Relaxed surfaces of DyPt2Si2 (I4/mmm)

Miller indices refer to the conventional cell with roughly a = 4.2 Å, c = 9.9 Å. A slab's termination, or an adsorbate's site, needn't be the most stable one. Unless it was free, the lattice is the bulk crystal's, which may come from another functional.

A (103) slab (3 Dy, 6 Pt and 6 Si atoms), relaxed in RPBE:
15
Lattice="4.2261 0 0 -2.1131 8.0411 0 0 0 21.8401" pbc="T T F"
Si 0.002 6.903 7.916
Pt 2.114 1.419 8.048
Dy 2.113 4.702 8.428
Si 0.001 2.38 8.516
Pt 2.115 7.737 8.849
Pt 0.001 6.326 10.377
Si -0.001 3.745 10.521
Dy 2.113 1.378 10.92
Si 2.114 7.052 11.319
Pt 2.112 4.47 11.463
Pt -0.002 3.06 12.991
Si -0.001 0.376 13.324
Dy 0 6.095 13.412
Pt 2.112 1.336 13.792
Si 2.111 3.893 13.924

A (103) slab with C added as an adsorbate (1 C, 6 Dy, 12 Pt and 12 Si atoms), relaxed in RPBE with the first 16 atoms held:
31
Lattice="2.1131 8.0411 0 -8.4522 0 0 0 0 21.8401" pbc="T T F"
Si -4.224 6.903 6.666
Si 0.002 6.903 6.666
Pt -6.338 1.419 6.798
Pt -2.112 1.419 6.798
Dy -6.339 4.702 7.178
Dy -2.113 4.702 7.178
Si -4.225 2.38 7.266
Si 0.001 2.38 7.266
Pt -6.338 7.737 7.599
Pt -2.112 7.737 7.599
Pt -4.225 6.326 9.127
Pt 0.001 6.326 9.127
Si -4.227 3.745 9.271
Si -0.001 3.745 9.271
Dy -6.339 1.378 9.67
Dy -2.113 1.378 9.67
Si -6.333 7.105 10.021
Si -2.115 7.096 10.041
Pt -2.108 4.447 10.1
Pt -6.34 4.471 10.198
Pt -0.081 3.12 11.825
Pt -4.15 3.247 11.818
Si 0.004 0.573 11.984
Dy -4.449 6.178 12.209
Dy 0.225 6.2 12.217
Si -4.247 0.004 12.457
Pt -2.235 1.273 12.511
Pt -6.231 1.355 12.523
Si -2.081 4.346 12.597
Si -6.356 3.852 12.684
C -2.115 6.195 12.836

A (103) slab with C added as an adsorbate (1 C, 6 Dy, 12 Pt and 12 Si atoms), relaxed in RPBE with the first 16 atoms held:
31
Lattice="2.1131 8.0411 0 -8.4522 0 0 0 0 21.8401" pbc="T T F"
Si -4.224 6.903 6.666
Si 0.002 6.903 6.666
Pt -6.338 1.419 6.798
Pt -2.112 1.419 6.798
Dy -6.339 4.702 7.178
Dy -2.113 4.702 7.178
Si -4.225 2.38 7.266
Si 0.001 2.38 7.266
Pt -6.338 7.737 7.599
Pt -2.112 7.737 7.599
Pt -4.225 6.326 9.127
Pt 0.001 6.326 9.127
Si -4.227 3.745 9.271
Si -0.001 3.745 9.271
Dy -6.339 1.378 9.67
Dy -2.113 1.378 9.67
Si -2.115 7.107 10.034
Si -6.334 7.034 10.084
Pt -6.345 4.484 10.225
Pt -2.114 4.48 10.158
Pt -4.251 3.041 11.686
Pt 0.012 3.017 11.672
Si -4.232 0.492 11.974
Si 0.015 0.353 12.084
Dy -0.128 6.137 12.337
Dy -4.085 6.128 12.35
Pt -6.349 1.332 12.568
Pt -2.097 1.32 12.55
Si -2.116 3.805 12.62
Si -6.348 3.848 12.664
C -2.099 5.439 13.316

A (103) slab (6 Dy, 12 Pt and 12 Si atoms), relaxed in RPBE with the first 16 atoms held:
30
Lattice="2.1131 8.0411 0 -8.4522 0 0 0 0 21.8401" pbc="T T F"
Si -4.224 6.903 6.666
Si 0.002 6.903 6.666
Pt -6.338 1.419 6.798
Pt -2.112 1.419 6.798
Dy -6.339 4.702 7.178
Dy -2.113 4.702 7.178
Si -4.225 2.38 7.266
Si 0.001 2.38 7.266
Pt -6.338 7.737 7.599
Pt -2.112 7.737 7.599
Pt -4.225 6.326 9.127
Pt 0.001 6.326 9.127
Si -4.227 3.745 9.271
Si -0.001 3.745 9.271
Dy -6.339 1.378 9.67
Dy -2.113 1.378 9.67
Si -6.338 7.061 10.067
Si -2.111 7.064 10.065
Pt -6.338 4.479 10.213
Pt -2.112 4.482 10.212
Pt -4.22 3.067 11.734
Pt 0.004 3.066 11.734
Si -4.223 0.382 12.076
Si 0.006 0.384 12.073
Dy -4.224 6.103 12.166
Dy 0 6.1 12.165
Pt -6.335 1.344 12.537
Pt -2.107 1.337 12.541
Si -6.334 3.902 12.671
Si -2.108 3.899 12.667

A (103) slab with CH3 added as an adsorbate (1 C, 6 Dy, 3 H, 12 Pt and 12 Si atoms), relaxed in RPBE with the first 16 atoms held:
34
Lattice="2.1131 8.0411 0 -8.4522 0 0 0 0 21.8401" pbc="T T F"
Si -4.224 6.903 6.666
Si 0.002 6.903 6.666
Pt -6.338 1.419 6.798
Pt -2.112 1.419 6.798
Dy -6.339 4.702 7.178
Dy -2.113 4.702 7.178
Si -4.225 2.38 7.266
Si 0.001 2.38 7.266
Pt -6.338 7.737 7.599
Pt -2.112 7.737 7.599
Pt -4.225 6.326 9.127
Pt 0.001 6.326 9.127
Si -4.227 3.745 9.271
Si -0.001 3.745 9.271
Dy -6.339 1.378 9.67
Dy -2.113 1.378 9.67
Si -6.337 7.068 10.032
Si -2.113 7.041 10.061
Pt -6.34 4.451 10.212
Pt -2.11 4.482 10.341
Pt -4.239 3.066 11.769
Pt 0.016 3.057 11.776
Si -4.243 0.384 12.028
Si 0.018 0.403 12.034
Dy -4.33 6.132 12.113
Dy 0.108 6.114 12.116
Pt -2.118 1.275 12.549
Pt -6.333 1.343 12.552
Si -2.112 3.741 12.69
Si -6.334 3.942 12.715
C -2.112 4.711 14.378
H -3.014 5.318 14.58
H -1.232 5.353 14.567
H -2.091 3.938 15.162
